Relaxed structures from a DFT study of P on Zr's site in HfZrO4 (P-1)

They can include metastable forms and reference structures, such as a clean host or a free molecule. Learned potentials proposed many of the starting structures, and made any amorphous part.

A periodic cell (Hf12O48PZr11, charge +1), relaxed in HSE06:
72
Lattice="-6.0065 5.1987 -5.2178 -6.0416 -5.2094 -5.2139 -3.3502 0.0228 10.493" pbc="T T T"
O -9.691 0.671 -8.187
O -8.394 -0.77 -6.906
P -9.597 0.179 -6.677
Hf -7.3 -2.492 -6.26
Hf -7.302 2.822 -6.31
O -9.124 1.469 -5.958
O -10.626 -0.619 -5.863
O -6.281 -3.972 -5.135
O -6.261 1.223 -5.105
O -11.531 1.543 -4.829
O -8.15 3.439 -4.502
O -8.085 -1.76 -4.412
Hf -9.761 -2.876 -4.066
Hf -4.793 -2.854 -4.028
Hf -9.862 2.416 -4.015
Zr -6.92 -0.248 -3.655
Zr -12.044 -0.074 -3.664
O -8.618 0.902 -3.36
O -5.526 3.674 -2.858
O -10.49 -1.32 -2.841
O -5.303 -1.344 -2.672
O -6.075 -3.766 -2.6
O -5.81 1.245 -2.462
O -10.914 1.339 -2.343
O -12.795 -0.903 -1.814
O -7.681 -0.934 -1.818
O -2.522 -0.93 -1.802
O -7.736 4.272 -1.84
Zr -9.325 0.214 -1.489
Zr -4.236 0.215 -1.49
Zr -14.485 0.203 -1.448
Hf -6.467 2.828 -1.177
Hf -6.453 -2.437 -1.06
O -8.134 1.739 -0.77
O -3.037 1.774 -0.81
O -8.201 -3.524 -0.727
O -10.076 -1.277 -0.122
O -4.911 -1.19 -0.065
O -5.329 1.416 0.134
O -10.411 1.261 0.223
O -7.04 3.588 0.703
O -7.33 -1.593 0.79
O -12.377 -1.672 0.874
Hf -8.947 -2.816 1.11
Hf -8.843 2.433 1.117
Zr -11.099 -0.223 1.515
Zr -6.051 -0.213 1.547
Zr -0.9 -0.248 1.55
O -2.68 0.823 1.821
O -7.711 0.956 1.898
O -7.724 -4.213 1.956
O -9.644 -1.337 2.517
O -9.525 3.864 2.524
O -4.515 -1.342 2.554
O -10.059 -3.876 2.787
O -10.076 1.349 2.78
O -4.935 1.351 2.784
O -6.829 -0.951 3.458
Zr -8.489 0.224 3.76
Zr -3.388 0.213 3.752
Hf -5.594 2.824 4.137
Hf -5.627 -2.408 4.253
O -7.283 1.712 4.471
O -7.207 -3.667 4.722
O -9.135 3.916 5.105
O -9.098 -1.32 5.191
O -4.039 -1.283 5.156
O -4.492 1.272 5.393
O -6.327 -1.81 6.167
Hf -8.037 2.352 6.357
Zr -5.147 -0.233 6.802
O -6.832 0.884 7.094

A periodic cell (Hf12O48PZr11, net moment 1 μB), relaxed in HSE06:
72
Lattice="-6.0065 5.1987 -5.2178 -6.0416 -5.2094 -5.2139 -3.3502 0.0228 10.493" pbc="T T T"
O -8.562 -0.727 -6.962
P -9.622 0.41 -6.939
Hf -7.363 -2.471 -6.268
Hf -7.279 2.862 -6.307
O -9.093 1.583 -6.067
O -6.309 -3.93 -5.167
O -10.972 -1.342 -5.203
O -6.256 1.267 -5.095
O -11.477 1.398 -4.928
O -8.135 3.434 -4.485
O -8.098 -1.747 -4.417
Hf -9.868 -2.784 -4.113
Hf -4.798 -2.779 -4.126
Hf -9.883 2.39 -4.06
Zr -11.998 -0.213 -3.7
Zr -6.93 -0.22 -3.665
O -8.637 0.882 -3.4
O -5.435 3.776 -2.782
O -10.451 -1.344 -2.656
O -5.309 -1.314 -2.71
O -5.958 -3.767 -2.629
O -5.804 1.312 -2.465
O -10.912 1.343 -2.395
O -12.792 -0.91 -1.792
O -7.64 -0.91 -1.804
O -2.53 -0.914 -1.813
O -7.698 4.3 -1.82
Zr -14.474 0.222 -1.491
Zr -9.31 0.228 -1.49
Zr -4.255 0.208 -1.496
Hf -6.436 -2.466 -1.075
Hf -6.402 2.885 -1.075
O -8.197 -3.508 -0.755
O -8.146 1.726 -0.754
O -3.072 1.773 -0.836
O -10.016 -1.268 -0.075
O -4.895 -1.286 -0.103
O -5.366 1.242 0.137
O -10.473 1.264 0.177
O -7.281 -1.664 0.804
O -7.268 3.574 0.79
O -12.351 -1.656 0.883
Hf -8.923 -2.843 1.117
Hf -8.89 2.423 1.103
Zr -11.034 -0.233 1.483
Zr -6.055 -0.224 1.524
Zr -0.905 -0.222 1.564
O -2.668 0.848 1.803
O -7.728 -4.272 1.895
O -7.753 0.91 1.876
O -12.835 0.93 2.062
O -4.507 -1.348 2.519
O -9.566 3.871 2.536
O -9.661 -1.352 2.557
O -10.069 -3.864 2.766
O -10.071 1.35 2.789
O -4.961 1.36 2.764
O -6.818 -0.92 3.45
Zr -3.367 0.23 3.705
Zr -8.468 0.258 3.766
Hf -5.611 -2.388 4.199
Hf -5.565 2.83 4.166
O -7.284 1.741 4.483
O -7.261 -3.568 4.6
O -4.055 -1.267 5.13
O -9.121 3.961 5.134
O -9.141 -1.27 5.169
O -4.479 1.283 5.376
O -6.354 -1.737 6.094
Hf -8.044 2.404 6.393
Zr -5.161 -0.213 6.782
O -6.84 0.907 7.088

A periodic cell (Hf12O48PZr11, charge -1), relaxed in HSE06:
72
Lattice="-6.0065 5.1987 -5.2178 -6.0416 -5.2094 -5.2139 -3.3502 0.0228 10.493" pbc="T T T"
O -8.447 -0.683 -6.964
P -9.715 0.374 -6.857
Hf -7.368 -2.424 -6.276
Hf -7.295 2.845 -6.304
O -9.019 1.613 -6.042
O -6.295 -3.94 -5.176
O -11.016 -1.414 -5.133
O -6.241 1.256 -5.083
O -11.489 1.394 -4.9
O -8.124 3.447 -4.47
O -8.104 -1.75 -4.405
Hf -9.867 -2.8 -4.096
Hf -4.77 -2.823 -4.104
Hf -9.851 2.361 -4.084
Zr -12.006 -0.226 -3.683
Zr -6.908 -0.242 -3.657
O -8.616 0.868 -3.38
O -5.477 3.731 -2.79
O -6.019 -3.746 -2.659
O -5.285 -1.327 -2.704
O -10.439 -1.347 -2.631
O -5.805 1.287 -2.45
O -10.897 1.324 -2.386
O -12.798 -0.917 -1.785
O -7.631 -0.923 -1.795
O -2.518 -0.898 -1.806
O -7.695 4.3 -1.806
Zr -14.493 0.228 -1.485
Zr -9.31 0.213 -1.471
Zr -4.25 0.203 -1.487
Hf -6.425 -2.48 -1.078
Hf -6.412 2.871 -1.063
O -8.199 -3.508 -0.753
O -3.071 1.782 -0.827
O -8.14 1.712 -0.739
O -10.025 -1.268 -0.059
O -4.883 -1.304 -0.104
O -5.358 1.209 0.145
O -10.47 1.271 0.19
O -7.275 -1.667 0.8
O -7.305 3.592 0.792
O -12.356 -1.661 0.893
Hf -8.926 -2.833 1.125
Hf -8.892 2.413 1.124
Zr -11.069 -0.21 1.534
Zr -6.038 -0.245 1.529
Zr -0.894 -0.224 1.56
O -2.678 0.821 1.801
O -7.733 -4.269 1.903
O -7.719 0.911 1.88
O -12.788 0.974 2.08
O -4.493 -1.369 2.517
O -9.61 -1.34 2.546
O -9.571 3.885 2.531
O -10.077 -3.841 2.768
O -10.015 1.373 2.791
O -4.957 1.357 2.775
O -6.805 -0.929 3.449
Zr -3.361 0.223 3.708
Zr -8.46 0.247 3.766
Hf -5.595 -2.397 4.198
Hf -5.56 2.833 4.179
O -7.268 1.727 4.492
O -7.249 -3.573 4.596
O -4.05 -1.271 5.128
O -9.112 3.952 5.134
O -9.133 -1.274 5.174
O -4.476 1.281 5.382
O -6.352 -1.716 6.08
Hf -8.046 2.393 6.395
Zr -5.157 -0.214 6.784
O -6.835 0.91 7.099

A periodic cell (Hf12O48PZr11, charge +1), relaxed in DD-RSH-CAM:
72
Lattice="-6.0065 5.1987 -5.2178 -6.0416 -5.2094 -5.2139 -3.3502 0.0228 10.493" pbc="T T T"
O -9.681 0.685 -8.175
O -8.399 -0.778 -6.924
P -9.581 0.18 -6.686
Hf -7.31 -2.49 -6.26
Hf -7.302 2.82 -6.31
O -10.62 -0.602 -5.907
O -9.097 1.436 -5.944
O -6.275 -3.963 -5.138
O -6.244 1.223 -5.098
O -11.525 1.552 -4.811
O -8.16 3.451 -4.521
O -8.094 -1.746 -4.425
Hf -9.758 -2.877 -4.062
Hf -4.797 -2.851 -4.032
Hf -9.855 2.417 -4.014
Zr -6.932 -0.246 -3.656
Zr -12.052 -0.068 -3.657
O -8.605 0.925 -3.331
O -5.56 3.657 -2.878
O -10.505 -1.318 -2.849
O -5.322 -1.338 -2.678
O -6.078 -3.752 -2.613
O -5.799 1.241 -2.455
O -10.899 1.339 -2.333
O -7.755 4.247 -1.862
O -7.694 -0.952 -1.836
O -2.532 -0.953 -1.825
O -12.809 -0.918 -1.828
Zr -9.315 0.216 -1.481
Zr -4.231 0.215 -1.487
Zr -14.479 0.205 -1.44
Hf -6.474 2.828 -1.18
Hf -6.461 -2.442 -1.056
O -3.017 1.739 -0.781
O -8.188 -3.547 -0.705
O -8.122 1.724 -0.747
O -10.086 -1.276 -0.129
O -4.928 -1.189 -0.075
O -5.321 1.421 0.139
O -10.403 1.261 0.237
O -7.037 3.607 0.687
O -7.336 -1.583 0.774
O -12.384 -1.66 0.86
Hf -8.94 -2.818 1.11
Hf -8.841 2.431 1.116
Zr -11.097 -0.232 1.509
Zr -6.061 -0.214 1.541
Zr -0.91 -0.242 1.551
O -2.671 0.837 1.848
O -7.702 0.972 1.917
O -7.711 -4.192 1.986
O -9.65 -1.342 2.506
O -4.53 -1.341 2.544
O -9.54 3.866 2.516
O -10.043 -3.879 2.795
O -10.057 1.344 2.788
O -4.92 1.352 2.798
O -6.839 -0.963 3.436
Zr -8.483 0.223 3.766
Zr -3.382 0.211 3.759
Hf -5.598 2.823 4.141
Hf -5.635 -2.406 4.255
O -7.27 1.694 4.492
O -7.201 -3.676 4.735
O -4.049 -1.286 5.149
O -9.148 3.919 5.093
O -9.111 -1.327 5.185
O -4.476 1.271 5.403
O -6.346 -1.782 6.139
Hf -8.033 2.351 6.359
Zr -5.154 -0.231 6.798
O -6.818 0.904 7.12

A periodic cell (Hf12O48PZr11, net moment 1 μB), relaxed in DD-RSH-CAM:
72
Lattice="-6.0065 5.1987 -5.2178 -6.0416 -5.2094 -5.2139 -3.3502 0.0228 10.493" pbc="T T T"
O -8.567 -0.73 -6.983
P -9.593 0.421 -6.946
Hf -7.363 -2.473 -6.267
Hf -7.278 2.867 -6.31
O -9.069 1.558 -6.049
O -6.3 -3.921 -5.164
O -10.997 -1.368 -5.19
O -6.243 1.269 -5.089
O -11.473 1.405 -4.912
O -8.144 3.447 -4.504
O -8.11 -1.727 -4.438
Hf -9.867 -2.787 -4.111
Hf -4.8 -2.772 -4.128
Hf -9.88 2.393 -4.055
Zr -12.006 -0.217 -3.701
Zr -6.936 -0.219 -3.665
O -8.624 0.902 -3.379
O -5.464 3.762 -2.797
O -10.467 -1.341 -2.66
O -5.324 -1.306 -2.719
O -5.95 -3.759 -2.635
O -5.789 1.305 -2.458
O -10.898 1.343 -2.386
O -12.807 -0.93 -1.812
O -7.656 -0.928 -1.826
O -2.541 -0.933 -1.835
O -7.712 4.285 -1.838
Zr -14.467 0.225 -1.489
Zr -9.307 0.228 -1.491
Zr -4.251 0.206 -1.497
Hf -6.44 -2.466 -1.077
Hf -6.413 2.879 -1.078
O -3.057 1.75 -0.81
O -8.184 -3.528 -0.733
O -8.137 1.705 -0.732
O -10.029 -1.268 -0.081
O -4.907 -1.291 -0.113
O -5.352 1.234 0.146
O -10.462 1.264 0.188
O -7.291 -1.649 0.783
O -7.29 3.595 0.766
O -12.36 -1.641 0.866
Hf -8.918 -2.844 1.12
Hf -8.888 2.423 1.105
Zr -11.034 -0.235 1.475
Zr -6.062 -0.227 1.522
Zr -0.911 -0.22 1.564
O -2.654 0.867 1.829
O -7.714 -4.253 1.918
O -7.736 0.929 1.896
O -12.813 0.959 2.076
O -9.675 -1.353 2.547
O -4.521 -1.346 2.51
O -9.579 3.874 2.528
O -10.053 -3.867 2.774
O -10.054 1.346 2.796
O -4.947 1.357 2.774
O -6.833 -0.937 3.429
Zr -3.363 0.23 3.708
Zr -8.461 0.259 3.767
Hf -5.617 -2.388 4.197
Hf -5.569 2.829 4.165
O -7.271 1.722 4.504
O -7.252 -3.583 4.619
O -4.069 -1.27 5.122
O -9.129 3.964 5.124
O -9.151 -1.273 5.162
O -4.465 1.285 5.385
O -6.37 -1.711 6.068
Hf -8.042 2.401 6.395
Zr -5.166 -0.212 6.781
O -6.824 0.927 7.111

A periodic cell (Hf12O48PZr11, charge -1), relaxed in DD-RSH-CAM:
72
Lattice="-6.0065 5.1987 -5.2178 -6.0416 -5.2094 -5.2139 -3.3502 0.0228 10.493" pbc="T T T"
O -8.439 -0.68 -6.98
P -9.676 0.386 -6.864
Hf -7.37 -2.427 -6.273
Hf -7.295 2.849 -6.305
O -8.992 1.592 -6.027
O -6.284 -3.933 -5.177
O -11.046 -1.442 -5.117
O -6.225 1.257 -5.077
O -11.486 1.403 -4.883
O -8.137 3.463 -4.489
O -8.113 -1.734 -4.422
Hf -9.865 -2.801 -4.098
Hf -4.768 -2.819 -4.109
Hf -9.85 2.362 -4.081
Zr -12.013 -0.227 -3.684
Zr -6.919 -0.238 -3.661
O -8.605 0.89 -3.359
O -5.511 3.714 -2.806
O -6.021 -3.732 -2.673
O -5.302 -1.32 -2.713
O -10.455 -1.344 -2.634
O -10.882 1.325 -2.374
O -5.789 1.278 -2.442
O -12.811 -0.936 -1.806
O -7.644 -0.941 -1.818
O -2.529 -0.919 -1.831
O -7.709 4.288 -1.822
Zr -14.485 0.23 -1.482
Zr -9.306 0.211 -1.473
Zr -4.243 0.2 -1.486
Hf -6.434 -2.483 -1.074
Hf -6.428 2.865 -1.068
O -3.058 1.762 -0.806
O -8.188 -3.529 -0.733
O -8.13 1.691 -0.718
O -10.035 -1.266 -0.065
O -4.894 -1.313 -0.118
O -5.341 1.197 0.153
O -10.458 1.27 0.202
O -7.286 -1.651 0.781
O -7.328 3.616 0.769
O -12.365 -1.646 0.879
Hf -8.921 -2.833 1.125
Hf -8.889 2.414 1.123
Zr -11.067 -0.214 1.527
Zr -6.047 -0.249 1.524
Zr -0.905 -0.221 1.561
O -2.669 0.838 1.827
O -7.721 -4.251 1.928
O -7.703 0.931 1.9
O -12.767 0.999 2.1
O -4.508 -1.366 2.507
O -9.619 -1.341 2.537
O -9.585 3.888 2.525
O -10.061 -3.844 2.775
O -9.992 1.372 2.797
O -4.942 1.358 2.784
O -6.817 -0.947 3.428
Zr -3.358 0.223 3.716
Zr -8.45 0.248 3.768
Hf -5.601 -2.397 4.199
Hf -5.561 2.835 4.183
O -7.255 1.71 4.511
O -7.237 -3.59 4.614
O -4.065 -1.272 5.12
O -9.121 3.955 5.123
O -9.144 -1.279 5.17
O -4.464 1.284 5.392
O -6.367 -1.695 6.059
Hf -8.045 2.391 6.396
Zr -5.164 -0.211 6.78
O -6.823 0.927 7.12
